Relaxed structures: I41/amd Sn(100) on Pm-3m MgAg(110)

5 cells of Sn(100) on 6 of MgAg(110), with [01-1] along [001]; the film is strained by +2.8% and −4.2% in the plane and +0.5% along its normal. The learned potential PET-MAD placed the film on the substrate, for up to three pairs of terminations. DFT then relaxed up to 6 Å on each side of the interface, with the rest of the substrate held and the rest of the film rigid, and the same atoms of each slab alone.

The interface (Ag30Mg30Sn40), relaxed in r2SCAN+rVV10:
100
Lattice="6.5716 0 0 0 13.9405 0 0 0 33.6" pbc="T T F"
Mg 0.001 0.001 6.535
Mg 3.287 0.001 6.535
Mg 0.001 4.648 6.535
Mg 3.287 4.648 6.535
Mg 0.001 9.295 6.535
Mg 3.287 9.295 6.535
Ag 1.644 2.325 6.751
Ag 4.93 2.325 6.751
Ag 1.644 6.972 6.751
Ag 4.93 6.972 6.751
Ag 1.644 11.618 6.751
Ag 4.93 11.618 6.751
Ag 1.643 4.645 8.892
Ag 4.928 4.645 8.892
Ag 1.643 9.292 8.892
Ag 4.928 9.292 8.892
Ag 1.643 13.939 8.892
Ag 4.928 13.939 8.892
Mg 0.001 2.321 8.966
Mg 3.286 2.321 8.966
Mg 0.001 6.968 8.966
Mg 3.286 6.968 8.966
Mg 0.001 11.615 8.966
Mg 3.286 11.615 8.966
Mg 0 0 11.231
Mg 3.286 0 11.231
Ag 1.643 2.323 11.231
Ag 4.929 2.323 11.231
Mg 0 4.647 11.231
Mg 3.286 4.647 11.231
Ag 1.643 6.97 11.231
Ag 4.929 6.97 11.231
Mg 0 9.294 11.231
Mg 3.286 9.294 11.231
Ag 1.643 11.617 11.231
Ag 4.929 11.617 11.231
Mg 0.008 2.333 13.531
Mg 3.282 2.33 13.535
Mg 3.29 6.976 13.539
Mg 6.564 6.973 13.537
Mg -0.001 11.623 13.54
Mg 3.286 11.623 13.539
Ag 1.645 0.006 13.569
Ag 4.934 0.014 13.57
Ag 4.919 4.646 13.602
Ag 1.653 4.661 13.603
Ag 1.638 9.293 13.567
Ag 4.925 9.3 13.566
Ag 1.634 2.323 15.82
Ag 4.934 2.312 15.789
Ag 1.641 6.998 15.8
Ag 4.936 6.985 15.832
Ag 1.645 11.634 15.84
Ag 4.926 11.623 15.843
Mg 0 4.654 15.876
Mg 3.285 4.653 15.92
Mg 3.269 9.325 15.873
Mg 6.556 9.336 15.874
Mg 0.015 13.918 15.878
Mg 3.303 13.932 15.872
Sn 0.035 1.881 18.347
Sn 3.41 2.028 18.314
Sn 3.154 7.34 18.328
Sn 6.532 7.475 18.358
Sn 1.527 10.211 18.415
Sn 5.027 13.085 18.416
Sn 1.582 4.6 18.493
Sn 4.978 4.77 18.489
Sn 4.748 10.101 18.457
Sn 1.819 13.196 18.456
Sn 0.083 1.455 21.413
Sn 3.803 2.342 21.389
Sn 5.138 5.16 21.45
Sn 2.761 7.036 21.398
Sn 6.481 7.924 21.417
Sn 4.086 9.792 21.425
Sn 1.209 10.709 21.358
Sn 5.353 12.613 21.361
Sn 2.477 13.529 21.421
Sn 1.426 4.218 21.453
Sn 3.365 1.366 24.341
Sn 0.573 2.44 24.35
Sn 4.679 4.154 24.341
Sn 1.887 5.229 24.35
Sn 5.994 6.942 24.341
Sn 3.201 8.017 24.35
Sn 0.736 9.73 24.341
Sn 4.516 10.805 24.35
Sn 2.051 12.518 24.341
Sn 5.83 13.593 24.35
Sn 0.038 1.292 27.143
Sn 3.887 2.506 27.135
Sn 1.352 4.08 27.143
Sn 5.202 5.294 27.135
Sn 2.667 6.868 27.143
Sn 6.516 8.082 27.135
Sn 3.981 9.656 27.143
Sn 1.259 10.87 27.135
Sn 5.295 12.445 27.143
Sn 2.573 13.658 27.135

The strained slab of I41/amd Sn(100) alone (Sn40), relaxed in r2SCAN+rVV10:
40
Lattice="6.5716 0 0 0 13.9405 0 0 0 21.6" pbc="T T F"
Sn 3.293 1.243 6.523
Sn 4.609 4.03 6.532
Sn 1.957 5.38 6.537
Sn 5.921 6.821 6.535
Sn 3.27 8.165 6.54
Sn 0.666 9.608 6.528
Sn 4.584 10.953 6.547
Sn 1.979 12.396 6.522
Sn 0.641 2.59 6.556
Sn 5.898 13.742 6.552
Sn 0.039 1.306 9.316
Sn 3.886 2.509 9.293
Sn 1.358 4.103 9.304
Sn 5.202 5.298 9.3
Sn 2.671 6.888 9.302
Sn 6.516 8.088 9.298
Sn 3.982 9.674 9.307
Sn 1.258 10.876 9.293
Sn 5.296 12.461 9.311
Sn 2.572 13.663 9.29
Sn 3.36 1.369 12.276
Sn 0.568 2.443 12.285
Sn 4.674 4.157 12.276
Sn 1.882 5.231 12.285
Sn 5.989 6.945 12.276
Sn 3.196 8.019 12.285
Sn 0.731 9.733 12.276
Sn 4.511 10.807 12.285
Sn 2.046 12.521 12.276
Sn 5.825 13.595 12.285
Sn 0.033 1.295 15.078
Sn 3.882 2.508 15.07
Sn 1.347 4.083 15.078
Sn 5.197 5.296 15.07
Sn 2.662 6.871 15.078
Sn 6.511 8.084 15.07
Sn 3.976 9.659 15.078
Sn 1.254 10.872 15.07
Sn 5.29 12.447 15.078
Sn 2.568 13.66 15.07
